Relaxed structures from a DFT study of H at the coincidence interface of Cu(111) with two sheets of graphene

They can include metastable forms and reference structures, such as a clean host or a free molecule. Learned potentials proposed many of the starting structures, and made any amorphous part.

A periodic cell (Cu108H), relaxed in r2SCAN+rVV10:
109
Lattice="10.6787 0 0 0 10.6787 0 0 0 10.6787" pbc="T T T"
H 1.777 1.781 1.779
Cu 3.596 1.781 1.779
Cu 7.118 1.781 1.78
Cu 10.637 1.781 1.78
Cu 1.777 3.603 1.779
Cu 5.341 3.565 1.78
Cu 8.894 3.567 1.78
Cu 3.564 5.345 1.779
Cu 7.117 5.342 1.78
Cu 10.671 5.345 1.78
Cu 1.778 7.12 1.779
Cu 5.34 7.12 1.78
Cu 8.894 7.12 1.779
Cu 3.562 8.896 1.779
Cu 7.117 8.899 1.779
Cu 10.67 8.895 1.779
Cu 1.777 10.639 1.78
Cu 5.341 10.675 1.779
Cu 8.894 10.675 1.779
Cu 7.118 0 3.561
Cu 1.777 1.781 3.599
Cu 5.341 1.781 3.564
Cu 8.895 1.781 3.565
Cu 3.568 3.571 3.57
Cu 7.117 3.562 3.562
Cu 10.666 3.572 3.57
Cu 1.778 5.345 3.565
Cu 5.341 5.344 3.563
Cu 8.892 5.345 3.562
Cu 3.56 7.12 3.561
Cu 7.117 7.12 3.561
Cu 10.675 7.121 3.561
Cu 1.777 8.896 3.564
Cu 5.342 8.897 3.562
Cu 8.893 8.896 3.562
Cu 3.568 10.669 3.569
Cu 10.666 10.668 3.57
Cu 3.562 1.78 5.342
Cu 7.118 1.781 5.341
Cu 10.672 1.781 5.342
Cu 1.778 3.565 5.342
Cu 5.341 3.563 5.343
Cu 8.893 3.564 5.344
Cu 3.56 5.344 5.344
Cu 7.117 5.342 5.341
Cu 10.674 5.346 5.343
Cu 1.779 7.121 5.341
Cu 5.339 7.121 5.341
Cu 8.895 7.12 5.341
Cu 3.56 8.897 5.343
Cu 7.117 8.899 5.341
Cu 10.674 8.896 5.344
Cu 1.778 10.674 5.342
Cu 5.341 10.677 5.343
Cu 8.893 10.677 5.344
Cu 3.559 -0.001 7.12
Cu 7.117 0 7.119
Cu 10.675 0 7.119
Cu 1.778 1.781 7.119
Cu 5.338 1.781 7.119
Cu 8.895 1.781 7.119
Cu 3.559 3.562 7.119
Cu 7.117 3.561 7.118
Cu 10.675 3.562 7.118
Cu 1.778 5.341 7.119
Cu 5.339 5.342 7.118
Cu 8.895 5.342 7.118
Cu 3.559 7.121 7.119
Cu 7.117 7.12 7.119
Cu 10.676 7.12 7.119
Cu 1.778 8.899 7.119
Cu 5.339 8.898 7.119
Cu 8.895 8.899 7.119
Cu 3.562 1.781 8.896
Cu 7.116 1.781 8.897
Cu 10.671 1.781 8.895
Cu 1.778 3.566 8.896
Cu 5.341 3.564 8.894
Cu 8.893 3.563 8.894
Cu 3.56 5.345 8.894
Cu 7.117 5.342 8.896
Cu 10.673 5.344 8.895
Cu 1.777 7.12 8.896
Cu 5.339 7.12 8.896
Cu 8.895 7.12 8.896
Cu 3.56 8.895 8.896
Cu 7.117 8.898 8.897
Cu 10.674 8.896 8.894
Cu 1.778 10.675 8.896
Cu 5.341 10.677 8.895
Cu 8.893 10.677 8.894
Cu 1.777 1.782 10.639
Cu 7.117 0 10.676
Cu 5.34 1.781 10.673
Cu 8.893 1.781 10.673
Cu 3.568 3.572 10.668
Cu 7.116 3.562 10.677
Cu 10.665 3.572 10.668
Cu 1.778 5.345 10.673
Cu 5.341 5.345 10.675
Cu 8.892 5.344 10.676
Cu 3.56 7.12 10.677
Cu 7.117 7.12 10.677
Cu 10.674 7.12 10.676
Cu 1.777 8.895 10.673
Cu 5.342 8.896 10.676
Cu 8.892 8.896 10.675
Cu 3.568 10.669 10.668
Cu 10.665 10.669 10.667

A periodic cell (Cu108H), relaxed in r2SCAN+rVV10:
109
Lattice="10.6787 0 0 0 10.6787 0 0 0 10.6787" pbc="T T T"
H 0.891 0.894 0.891
Cu 5.342 0.001 1.782
Cu 3.576 1.789 1.787
Cu 7.118 1.784 1.782
Cu 10.626 1.835 1.834
Cu 1.787 3.579 1.786
Cu 5.344 3.566 1.783
Cu 8.886 3.576 1.782
Cu 3.565 5.346 1.782
Cu 7.117 5.344 1.782
Cu 10.677 5.344 1.782
Cu 1.782 7.12 1.782
Cu 5.342 7.119 1.782
Cu 8.895 7.117 1.782
Cu 3.574 8.889 1.782
Cu 7.115 8.897 1.783
Cu 10.673 8.885 1.786
Cu 1.833 10.628 1.833
Cu 8.884 10.675 1.787
Cu 3.573 0 3.574
Cu 7.116 0.001 3.565
Cu 1.787 1.789 3.576
Cu 5.345 1.784 3.565
Cu 8.886 1.785 3.575
Cu 3.563 3.565 3.563
Cu 7.115 3.567 3.565
Cu 10.677 3.576 3.573
Cu 1.782 5.346 3.565
Cu 5.34 5.343 3.562
Cu 8.895 5.346 3.564
Cu 3.564 7.118 3.564
Cu 7.119 7.121 3.563
Cu 10.677 7.118 3.564
Cu 1.782 8.888 3.574
Cu 5.344 8.897 3.565
Cu 8.896 8.899 3.563
Cu 10.672 10.675 3.577
Cu 1.782 0.001 5.341
Cu 5.342 0.001 5.343
Cu 8.895 0.001 5.345
Cu -0.001 1.784 5.341
Cu 3.565 1.784 5.345
Cu 7.117 1.784 5.342
Cu 1.783 3.566 5.345
Cu 5.341 3.565 5.341
Cu 8.894 3.567 5.344
Cu 3.562 5.343 5.34
Cu 7.118 5.344 5.341
Cu 10.677 5.345 5.342
Cu 1.782 7.119 5.342
Cu 5.341 7.12 5.341
Cu 8.897 7.121 5.341
Cu 3.565 8.897 5.344
Cu 7.119 8.899 5.341
Cu 10.677 8.897 5.345
Cu 3.564 0 7.115
Cu 7.117 0.001 7.117
Cu 10.677 0.002 7.117
Cu 1.782 1.784 7.118
Cu 5.342 1.784 7.117
Cu 8.895 1.785 7.115
Cu 3.565 3.567 7.115
Cu 7.119 3.565 7.119
Cu 10.677 3.567 7.115
Cu 1.782 5.344 7.117
Cu 5.341 5.344 7.118
Cu 8.897 5.343 7.118
Cu 3.563 7.121 7.119
Cu 7.118 7.121 7.118
Cu 10.677 7.119 7.117
Cu 1.782 8.897 7.114
Cu 5.34 8.899 7.118
Cu 8.895 8.897 7.115
Cu 5.344 0.001 8.894
Cu 8.886 0 8.885
Cu 3.574 1.785 8.885
Cu 7.114 1.785 8.895
Cu 10.672 1.789 8.883
Cu 1.782 3.576 8.886
Cu 5.343 3.567 8.895
Cu 8.896 3.565 8.896
Cu 3.565 5.346 8.895
Cu 7.118 5.343 8.897
Cu 10.677 5.346 8.895
Cu 1.782 7.117 8.895
Cu 5.341 7.121 8.897
Cu 8.895 7.118 8.895
Cu 3.562 8.898 8.897
Cu 7.116 8.897 8.895
Cu 10.677 8.888 8.885
Cu 1.787 10.675 8.883
Cu 1.834 1.834 10.626
Cu 10.626 10.629 10.626
Cu 7.118 0.001 10.677
Cu 5.341 1.784 10.677
Cu 8.883 1.789 10.672
Cu 3.573 3.576 10.676
Cu 7.115 3.567 10.677
Cu 10.674 3.578 10.673
Cu 1.782 5.344 10.677
Cu 5.342 5.345 10.677
Cu 8.895 5.347 10.677
Cu 3.564 7.117 10.677
Cu 7.117 7.119 10.677
Cu 10.677 7.12 10.677
Cu 1.786 8.886 10.672
Cu 5.345 8.897 10.677
Cu 8.885 8.888 10.677
Cu 3.576 10.675 10.672

A periodic cell (Cu107H), relaxed in r2SCAN+rVV10:
108
Lattice="10.6787 0 0 0 10.6787 0 0 0 10.6787" pbc="T T T"
Cu 0.001 0.001 0.004
Cu 3.577 0.003 0.005
H 5.469 0.004 0.004
Cu 1.801 1.778 0.004
Cu 5.382 1.794 0.005
Cu 8.89 1.761 0.005
Cu 0.017 3.557 0.005
Cu 3.578 3.559 0.005
Cu 7.142 3.557 0.005
Cu 1.798 5.342 0.004
Cu 5.36 5.341 0.005
Cu 8.916 5.342 0.005
Cu 0.016 7.126 0.004
Cu 3.578 7.124 0.005
Cu 7.141 7.126 0.004
Cu 1.802 8.906 0.005
Cu 5.384 8.891 0.005
Cu 8.89 8.92 0.003
Cu 1.801 0.002 1.78
Cu 5.385 0.002 1.794
Cu 8.89 0.002 1.763
Cu 0.008 1.774 1.776
Cu 3.575 1.79 1.792
Cu 7.148 1.778 1.781
Cu 1.793 3.562 1.783
Cu 5.362 3.557 1.784
Cu 8.915 3.556 1.78
Cu 0.013 5.342 1.781
Cu 3.579 5.342 1.783
Cu 7.139 5.342 1.781
Cu 1.793 7.121 1.783
Cu 5.362 7.127 1.782
Cu 8.916 7.126 1.78
Cu 0.009 8.908 1.776
Cu 3.575 8.893 1.791
Cu 7.148 8.905 1.78
Cu 0.017 0.002 3.559
Cu 3.578 0.003 3.56
Cu 7.142 0.001 3.561
Cu 1.793 1.781 3.564
Cu 5.362 1.779 3.56
Cu 8.915 1.778 3.559
Cu 0.014 3.559 3.561
Cu 3.577 3.563 3.565
Cu 7.14 3.564 3.566
Cu 1.795 5.342 3.563
Cu 5.359 5.342 3.562
Cu 8.917 5.342 3.562
Cu 0.014 7.124 3.561
Cu 3.577 7.12 3.566
Cu 7.14 7.119 3.566
Cu 1.792 8.902 3.563
Cu 5.363 8.902 3.559
Cu 8.915 8.905 3.559
Cu 1.798 0.002 5.344
Cu 5.36 0.002 5.345
Cu 8.916 0.002 5.343
Cu 0.013 1.779 5.344
Cu 3.579 1.78 5.344
Cu 7.139 1.78 5.344
Cu 1.795 3.561 5.344
Cu 5.359 3.559 5.344
Cu 8.917 3.559 5.344
Cu 0.017 5.342 5.344
Cu 3.577 5.341 5.344
Cu 7.138 5.342 5.344
Cu 1.795 7.123 5.344
Cu 5.359 7.124 5.344
Cu 8.917 7.123 5.344
Cu 0.013 8.904 5.344
Cu 3.579 8.903 5.344
Cu 7.139 8.902 5.345
Cu 0.016 0.002 7.129
Cu 3.578 0.002 7.127
Cu 7.141 0.003 7.128
Cu 1.793 1.781 7.125
Cu 5.362 1.78 7.129
Cu 8.916 1.778 7.129
Cu 0.015 3.559 7.127
Cu 3.577 3.562 7.123
Cu 7.139 3.564 7.121
Cu 1.795 5.341 7.125
Cu 5.358 5.341 7.126
Cu 8.917 5.341 7.126
Cu 0.015 7.124 7.127
Cu 3.578 7.12 7.122
Cu 7.139 7.118 7.123
Cu 1.793 8.902 7.124
Cu 5.362 8.903 7.129
Cu 8.915 8.905 7.128
Cu 1.802 0.002 8.908
Cu 5.384 0.002 8.894
Cu 8.889 0.002 8.924
Cu 0.008 1.775 8.911
Cu 3.575 1.789 8.896
Cu 7.148 1.777 8.908
Cu 1.792 3.561 8.905
Cu 5.362 3.557 8.905
Cu 8.915 3.556 8.908
Cu 0.014 5.341 8.906
Cu 3.578 5.342 8.905
Cu 7.139 5.341 8.906
Cu 1.792 7.122 8.905
Cu 5.362 7.125 8.905
Cu 8.916 7.126 8.907
Cu 0.009 8.908 8.911
Cu 3.575 8.893 8.897
Cu 7.147 8.905 8.907

A periodic cell (C52Cu84H), relaxed in r2SCAN+rVV10 with the first 38 atoms held:
137
Lattice="7.5521 4.3602 0 -7.5521 4.3602 0 0 0 22.0995" pbc="T T T"
C -0.976 0.972 15.995
C 1.734 1.643 15.992
C 3.09 1.979 15.993
C -0.589 2.314 15.988
C 0.766 2.649 15.987
C -2.912 2.985 15.992
C -1.557 3.321 15.987
C 3.477 3.32 15.992
C -5.236 3.655 15.992
C 4.833 3.656 15.995
C -3.881 3.991 15.993
C 1.154 3.991 15.98
C 2.509 4.326 15.987
C -6.204 4.662 15.993
C -1.17 4.662 15.98
C 0.186 4.997 15.978
C 5.22 4.997 15.995
C -3.493 5.333 15.992
C -2.138 5.668 15.987
C 2.897 5.668 15.988
C 4.252 6.003 15.995
C 0.573 6.339 15.98
C 1.929 6.674 15.987
C -1.75 7.01 15.988
C -0.395 7.345 15.987
C -0.008 8.686 15.992
Cu -1.072 1.363 19.25
Cu 5.219 3.543 19.25
Cu 3.962 5.725 19.25
Cu 1.446 1.365 19.251
Cu -4.851 3.544 19.251
Cu -2.331 3.541 19.253
Cu 0.188 3.544 19.256
Cu 2.705 3.545 19.253
Cu -3.59 5.722 19.251
Cu -1.074 5.722 19.256
Cu 1.443 5.726 19.256
Cu 0.183 7.905 19.253
Cu -2.325 2.092 1.228
Cu 0.19 2.092 1.231
Cu 2.706 2.092 1.229
Cu -6.102 4.273 1.229
Cu -3.586 4.275 1.229
Cu -1.07 4.272 1.229
Cu 1.45 4.272 1.229
Cu 3.966 4.275 1.228
Cu 6.482 4.272 1.228
Cu -2.328 6.454 1.231
Cu 0.19 6.455 1.229
Cu 2.708 6.454 1.23
Cu -1.069 1.363 3.282
Cu 1.449 1.363 3.283
Cu -4.842 3.548 3.282
Cu -2.329 3.545 3.282
Cu 0.19 3.546 3.276
Cu 2.709 3.545 3.282
Cu 5.221 3.548 3.282
Cu -3.589 5.728 3.282
Cu -1.07 5.727 3.276
Cu 1.45 5.727 3.276
Cu 3.969 5.729 3.281
Cu 0.189 7.909 3.282
Cu 0.189 0.641 5.344
Cu -3.59 2.818 5.345
Cu -1.069 2.815 5.324
Cu 1.446 2.816 5.326
Cu 3.966 2.818 5.344
Cu -4.847 5 5.34
Cu -2.332 5.001 5.325
Cu 0.189 4.999 5.322
Cu 2.709 5.002 5.325
Cu 5.224 4.998 5.338
Cu -1.074 7.179 5.326
Cu 1.451 7.181 5.326
Cu -2.32 2.096 7.377
Cu 0.194 2.108 7.395
Cu 2.707 2.095 7.381
Cu -6.099 4.273 7.381
Cu -3.581 4.278 7.38
Cu -1.069 4.273 7.357
Cu 1.455 4.274 7.359
Cu 3.967 4.277 7.378
Cu 6.486 4.272 7.378
Cu -2.313 6.448 7.396
Cu 2.698 6.449 7.395
Cu 0.193 6.458 7.359
Cu -1.069 1.373 9.409
Cu 1.456 1.373 9.417
Cu -4.846 3.55 9.415
Cu -2.342 3.539 9.402
Cu 0.193 3.543 9.43
Cu 2.729 3.538 9.404
Cu 5.234 3.55 9.411
Cu -3.581 5.724 9.416
Cu -1.07 5.732 9.431
Cu 1.459 5.732 9.433
Cu 3.968 5.724 9.408
Cu 0.194 7.929 9.404
H 0.194 5.003 10.308
C 0.351 1.31 12.707
C 1.706 1.646 12.701
C -1.973 1.981 12.713
C -0.617 2.317 12.72
C -4.296 2.653 12.707
C -2.941 2.988 12.708
C 2.093 2.988 12.715
C 3.449 3.324 12.708
C -5.265 3.658 12.701
C -0.23 3.658 12.74
C 1.125 3.994 12.742
C 6.16 3.994 12.712
C -2.553 4.329 12.712
C -1.198 4.665 12.738
C 3.836 4.665 12.713
C -4.878 5 12.693
C 5.192 5 12.71
C -3.522 5.336 12.699
C 1.512 5.336 12.742
C 2.868 5.671 12.721
C -0.811 6.006 12.738
C 0.544 6.342 12.741
C -3.135 6.677 12.705
C -1.78 7.012 12.718
C 0.931 7.683 12.714
C -0.037 8.689 12.708
Cu 0.185 0.637 21.283
Cu -3.591 2.817 21.284
Cu -1.073 2.817 21.283
Cu 1.444 2.817 21.284
Cu 3.961 2.816 21.284
Cu -4.849 4.997 21.282
Cu -2.332 4.997 21.284
Cu 0.185 4.997 21.288
Cu 2.703 4.998 21.283
Cu 5.22 4.997 21.28
Cu -1.075 7.177 21.283
Cu 1.444 7.177 21.284

A periodic cell (C52Cu84H), relaxed in r2SCAN+rVV10 with the first 38 atoms held:
137
Lattice="7.5521 4.3602 0 -7.5521 4.3602 0 0 0 22.0995" pbc="T T T"
C -0.976 0.972 15.995
C 1.734 1.643 15.992
C 3.09 1.979 15.993
C -0.589 2.314 15.988
C 0.766 2.649 15.987
C -2.912 2.985 15.992
C -1.557 3.321 15.987
C 3.477 3.32 15.992
C -5.236 3.655 15.992
C 4.833 3.656 15.995
C -3.881 3.991 15.993
C 1.154 3.991 15.98
C 2.509 4.326 15.987
C -6.204 4.662 15.993
C -1.17 4.662 15.98
C 0.186 4.997 15.978
C 5.22 4.997 15.995
C -3.493 5.333 15.992
C -2.138 5.668 15.987
C 2.897 5.668 15.988
C 4.252 6.003 15.995
C 0.573 6.339 15.98
C 1.929 6.674 15.987
C -1.75 7.01 15.988
C -0.395 7.345 15.987
C -0.008 8.686 15.992
Cu -1.072 1.363 19.25
Cu 5.219 3.543 19.25
Cu 3.962 5.725 19.25
Cu 1.446 1.365 19.251
Cu -4.851 3.544 19.251
Cu -2.331 3.541 19.253
Cu 0.188 3.544 19.256
Cu 2.705 3.545 19.253
Cu -3.59 5.722 19.251
Cu -1.074 5.722 19.256
Cu 1.443 5.726 19.256
Cu 0.183 7.905 19.253
Cu -2.33 2.09 1.228
Cu 0.186 2.093 1.229
Cu 2.705 2.092 1.228
Cu -6.107 4.272 1.228
Cu -3.589 4.271 1.226
Cu -1.07 4.271 1.229
Cu 1.448 4.271 1.229
Cu 3.964 4.269 1.228
Cu 6.481 4.273 1.228
Cu -2.329 6.452 1.228
Cu 0.189 6.453 1.229
Cu 2.704 6.45 1.228
Cu -1.072 1.363 3.283
Cu 1.442 1.366 3.276
Cu -4.85 3.543 3.275
Cu -2.331 3.543 3.276
Cu 0.187 3.544 3.284
Cu 2.704 3.544 3.283
Cu 5.222 3.544 3.282
Cu -3.59 5.724 3.276
Cu -1.07 5.725 3.277
Cu 1.445 5.723 3.283
Cu 3.962 5.72 3.276
Cu 0.185 7.904 3.283
Cu 0.185 0.636 5.336
Cu -3.593 2.809 5.318
Cu -1.075 2.816 5.332
Cu 1.443 2.815 5.336
Cu 3.96 2.814 5.332
Cu -4.856 4.998 5.319
Cu -2.328 4.998 5.319
Cu 0.182 4.996 5.338
Cu 2.702 4.996 5.336
Cu 5.218 4.996 5.335
Cu -1.075 7.173 5.337
Cu 1.442 7.176 5.332
Cu -3.59 4.27 7.329
Cu -2.334 2.096 7.382
Cu 0.185 2.092 7.378
Cu 2.708 2.084 7.385
Cu -6.098 4.271 7.385
Cu -1.079 4.271 7.386
Cu 1.447 4.27 7.376
Cu 3.963 4.267 7.377
Cu 6.481 4.271 7.372
Cu -2.333 6.442 7.384
Cu 0.189 6.452 7.379
Cu 2.707 6.457 7.385
Cu -1.079 1.365 9.406
Cu 1.424 1.377 9.411
Cu -4.852 3.542 9.433
Cu -2.334 3.542 9.425
Cu 0.182 3.548 9.411
Cu 2.702 3.536 9.412
Cu 5.225 3.538 9.406
Cu -3.589 5.722 9.428
Cu -1.051 5.735 9.411
Cu 1.45 5.723 9.411
Cu 3.961 5.697 9.406
Cu 0.19 7.91 9.408
H -3.595 4.265 10.316
C 0.34 1.362 12.7
C 1.696 1.697 12.708
C -1.983 2.033 12.723
C -0.628 2.368 12.708
C -4.307 2.704 12.73
C -2.951 3.04 12.748
C 2.083 3.039 12.699
C 3.438 3.375 12.706
C -5.275 3.71 12.723
C -0.241 3.71 12.702
C 1.115 4.045 12.689
C 6.149 4.045 12.701
C 7.505 4.38 12.699
C -1.209 4.716 12.721
C 3.826 4.716 12.705
C -4.888 5.052 12.736
C 5.181 5.052 12.711
C 1.502 5.387 12.69
C 2.858 5.723 12.705
C -0.822 6.058 12.702
C 0.534 6.393 12.692
C -3.146 6.728 12.723
C -1.79 7.064 12.708
C 0.921 7.735 12.699
C -2.564 4.381 12.755
C -3.533 5.387 12.751
Cu 0.184 0.637 21.282
Cu -3.593 2.815 21.283
Cu -1.076 2.816 21.283
Cu 1.443 2.816 21.284
Cu 3.96 2.815 21.282
Cu -4.851 4.997 21.283
Cu -2.333 4.996 21.284
Cu 0.185 4.997 21.286
Cu 2.702 4.996 21.283
Cu 5.218 4.995 21.28
Cu -1.074 7.177 21.283
Cu 1.443 7.178 21.283

A periodic cell (C52Cu84H), relaxed in r2SCAN+rVV10 with the first 38 atoms held:
137
Lattice="7.5521 4.3602 0 -7.5521 4.3602 0 0 0 22.0995" pbc="T T T"
C -0.976 0.972 15.995
C 1.734 1.643 15.992
C 3.09 1.979 15.993
C -0.589 2.314 15.988
C 0.766 2.649 15.987
C -2.912 2.985 15.992
C -1.557 3.321 15.987
C 3.477 3.32 15.992
C -5.236 3.655 15.992
C 4.833 3.656 15.995
C -3.881 3.991 15.993
C 1.154 3.991 15.98
C 2.509 4.326 15.987
C -6.204 4.662 15.993
C -1.17 4.662 15.98
C 0.186 4.997 15.978
C 5.22 4.997 15.995
C -3.493 5.333 15.992
C -2.138 5.668 15.987
C 2.897 5.668 15.988
C 4.252 6.003 15.995
C 0.573 6.339 15.98
C 1.929 6.674 15.987
C -1.75 7.01 15.988
C -0.395 7.345 15.987
C -0.008 8.686 15.992
Cu -1.072 1.363 19.25
Cu 5.219 3.543 19.25
Cu 3.962 5.725 19.25
Cu 1.446 1.365 19.251
Cu -4.851 3.544 19.251
Cu -2.331 3.541 19.253
Cu 0.188 3.544 19.256
Cu 2.705 3.545 19.253
Cu -3.59 5.722 19.251
Cu -1.074 5.722 19.256
Cu 1.443 5.726 19.256
Cu 0.183 7.905 19.253
Cu -2.331 2.095 1.226
Cu 0.19 2.096 1.227
Cu 2.706 2.098 1.227
Cu -6.107 4.277 1.227
Cu -3.589 4.277 1.229
Cu -1.07 4.278 1.227
Cu 1.449 4.277 1.229
Cu 3.968 4.276 1.226
Cu 6.482 4.276 1.228
Cu -2.33 6.455 1.227
Cu 0.189 6.456 1.228
Cu 2.706 6.459 1.227
Cu -1.071 1.37 3.273
Cu 1.448 1.37 3.28
Cu 5.223 3.547 3.279
Cu -4.851 3.553 3.28
Cu -2.331 3.551 3.273
Cu 0.189 3.552 3.274
Cu 2.708 3.554 3.279
Cu -3.592 5.733 3.28
Cu -1.071 5.733 3.28
Cu 1.449 5.733 3.28
Cu 3.962 5.73 3.279
Cu 0.187 7.908 3.28
Cu 0.184 0.642 5.322
Cu -3.594 2.828 5.322
Cu -1.073 2.826 5.318
Cu 1.448 2.829 5.323
Cu 3.962 2.824 5.336
Cu -4.848 5.005 5.342
Cu -2.336 5.005 5.323
Cu 0.19 5.006 5.324
Cu 2.701 5.005 5.342
Cu 5.221 5.002 5.32
Cu -1.073 7.186 5.341
Cu 1.443 7.186 5.337
Cu -2.332 2.101 7.35
Cu 0.192 2.102 7.353
Cu 2.705 2.105 7.377
Cu -6.109 4.284 7.377
Cu -3.577 4.276 7.393
Cu -1.07 4.286 7.355
Cu 1.437 4.277 7.392
Cu 3.969 4.283 7.373
Cu 6.483 4.295 7.389
Cu -2.33 6.458 7.376
Cu 0.19 6.46 7.378
Cu 2.708 6.467 7.376
Cu -1.071 1.374 9.419
Cu 1.463 1.37 9.402
Cu -4.849 3.554 9.411
Cu -2.338 3.561 9.426
Cu 0.194 3.562 9.426
Cu 2.707 3.553 9.408
Cu 5.222 3.559 9.405
Cu -3.583 5.739 9.412
Cu 1.444 5.738 9.411
Cu 3.947 5.727 9.394
Cu -1.069 5.757 9.401
Cu 0.192 7.923 9.411
H -1.075 2.837 10.302
C 0.406 1.243 12.732
C 1.762 1.578 12.704
C -4.24 2.585 12.702
C -2.884 2.92 12.729
C 2.149 2.92 12.704
C 3.505 3.256 12.696
C -5.209 3.591 12.688
C -0.174 3.59 12.749
C 1.18 3.926 12.718
C 6.216 3.926 12.714
C -2.498 4.261 12.715
C -1.142 4.597 12.726
C 3.892 4.597 12.709
C -4.822 4.933 12.689
C 5.248 4.933 12.731
C -3.466 5.268 12.691
C 1.568 5.268 12.697
C 2.924 5.604 12.701
C -0.756 5.938 12.7
C 0.6 6.274 12.693
C -3.079 6.609 12.693
C -1.724 6.945 12.697
C 0.987 7.616 12.69
C 0.019 8.622 12.711
C -1.916 1.913 12.758
C -0.561 2.249 12.768
Cu 0.184 0.639 21.281
Cu -3.592 2.819 21.281
Cu -1.074 2.818 21.285
Cu 1.444 2.82 21.283
Cu 3.961 2.818 21.281
Cu -4.851 4.999 21.283
Cu -2.334 4.997 21.283
Cu 0.185 4.998 21.285
Cu 2.704 5 21.284
Cu 5.22 4.999 21.28
Cu -1.075 7.178 21.284
Cu 1.443 7.18 21.282

A periodic cell (C52Cu84H), relaxed in r2SCAN+rVV10 with the first 38 atoms held:
137
Lattice="7.5521 4.3602 0 -7.5521 4.3602 0 0 0 22.0995" pbc="T T T"
C -0.976 0.972 15.995
C 1.734 1.643 15.992
C 3.09 1.979 15.993
C -0.589 2.314 15.988
C 0.766 2.649 15.987
C -2.912 2.985 15.992
C -1.557 3.321 15.987
C 3.477 3.32 15.992
C -5.236 3.655 15.992
C 4.833 3.656 15.995
C -3.881 3.991 15.993
C 1.154 3.991 15.98
C 2.509 4.326 15.987
C -6.204 4.662 15.993
C -1.17 4.662 15.98
C 0.186 4.997 15.978
C 5.22 4.997 15.995
C -3.493 5.333 15.992
C -2.138 5.668 15.987
C 2.897 5.668 15.988
C 4.252 6.003 15.995
C 0.573 6.339 15.98
C 1.929 6.674 15.987
C -1.75 7.01 15.988
C -0.395 7.345 15.987
C -0.008 8.686 15.992
Cu -1.072 1.363 19.25
Cu 5.219 3.543 19.25
Cu 3.962 5.725 19.25
Cu 1.446 1.365 19.251
Cu -4.851 3.544 19.251
Cu -2.331 3.541 19.253
Cu 0.188 3.544 19.256
Cu 2.705 3.545 19.253
Cu -3.59 5.722 19.251
Cu -1.074 5.722 19.256
Cu 1.443 5.726 19.256
Cu 0.183 7.905 19.253
Cu -2.326 2.095 1.228
Cu 0.189 2.097 1.228
Cu 2.708 2.098 1.229
Cu -6.102 4.28 1.227
Cu -3.586 4.276 1.227
Cu -1.066 4.276 1.228
Cu 1.45 4.279 1.228
Cu 3.966 4.275 1.226
Cu 6.486 4.277 1.227
Cu -2.326 6.459 1.227
Cu 0.193 6.458 1.229
Cu 2.711 6.457 1.227
Cu -1.067 1.368 3.28
Cu 1.447 1.375 3.28
Cu -4.845 3.551 3.28
Cu -2.326 3.551 3.274
Cu 0.193 3.551 3.281
Cu 2.706 3.554 3.281
Cu 5.227 3.554 3.28
Cu -3.585 5.732 3.274
Cu -1.066 5.733 3.274
Cu 1.453 5.735 3.28
Cu 3.968 5.728 3.28
Cu 0.195 7.914 3.28
Cu 0.191 0.648 5.337
Cu -3.585 2.823 5.322
Cu -1.069 2.823 5.323
Cu 1.451 2.827 5.342
Cu 3.964 2.827 5.323
Cu -4.847 5.009 5.322
Cu -2.326 5.007 5.319
Cu 0.194 5.01 5.324
Cu 2.709 5.006 5.337
Cu 5.226 5.008 5.341
Cu -1.063 7.188 5.323
Cu 1.448 7.187 5.344
Cu -2.321 2.117 7.39
Cu 0.193 2.106 7.377
Cu 2.725 2.099 7.393
Cu -6.094 4.289 7.377
Cu -3.583 4.283 7.353
Cu -1.06 4.284 7.356
Cu 1.453 4.288 7.378
Cu 3.971 4.281 7.376
Cu 6.492 4.282 7.376
Cu -2.321 6.467 7.354
Cu 0.186 6.459 7.394
Cu 2.717 6.466 7.376
Cu -1.059 1.385 9.408
Cu 1.457 1.379 9.412
Cu -4.854 3.551 9.401
Cu -2.322 3.554 9.422
Cu 0.212 3.552 9.402
Cu 2.719 3.56 9.411
Cu 5.234 3.579 9.397
Cu -3.584 5.743 9.425
Cu -1.054 5.746 9.431
Cu 1.456 5.736 9.411
Cu 3.969 5.741 9.406
Cu 0.196 7.924 9.41
H -2.318 5.02 10.3
C 0.333 1.274 12.694
C 1.689 1.61 12.697
C -1.99 1.945 12.721
C -0.635 2.28 12.712
C -4.314 2.616 12.713
C -2.958 2.952 12.74
C 2.076 2.952 12.697
C 3.431 3.287 12.706
C -5.282 3.622 12.703
C -0.248 3.622 12.721
C 1.107 3.958 12.699
C 6.142 3.957 12.704
C 3.819 4.629 12.704
C -4.895 4.964 12.716
C 5.174 4.964 12.709
C -3.54 5.299 12.749
C 1.495 5.3 12.695
C 2.851 5.635 12.698
C -0.829 5.969 12.727
C 0.526 6.305 12.701
C -3.153 6.64 12.73
C -1.798 6.976 12.723
C 0.914 7.647 12.692
C -0.054 8.653 12.695
C -2.571 4.293 12.768
C -1.216 4.628 12.753
Cu 0.186 0.639 21.281
Cu -3.59 2.819 21.281
Cu -1.074 2.818 21.282
Cu 1.445 2.819 21.285
Cu 3.962 2.817 21.282
Cu -4.848 5 21.282
Cu -2.332 4.998 21.286
Cu 0.186 5 21.285
Cu 2.704 5 21.282
Cu 5.22 4.998 21.281
Cu -1.073 7.179 21.282
Cu 1.445 7.181 21.285
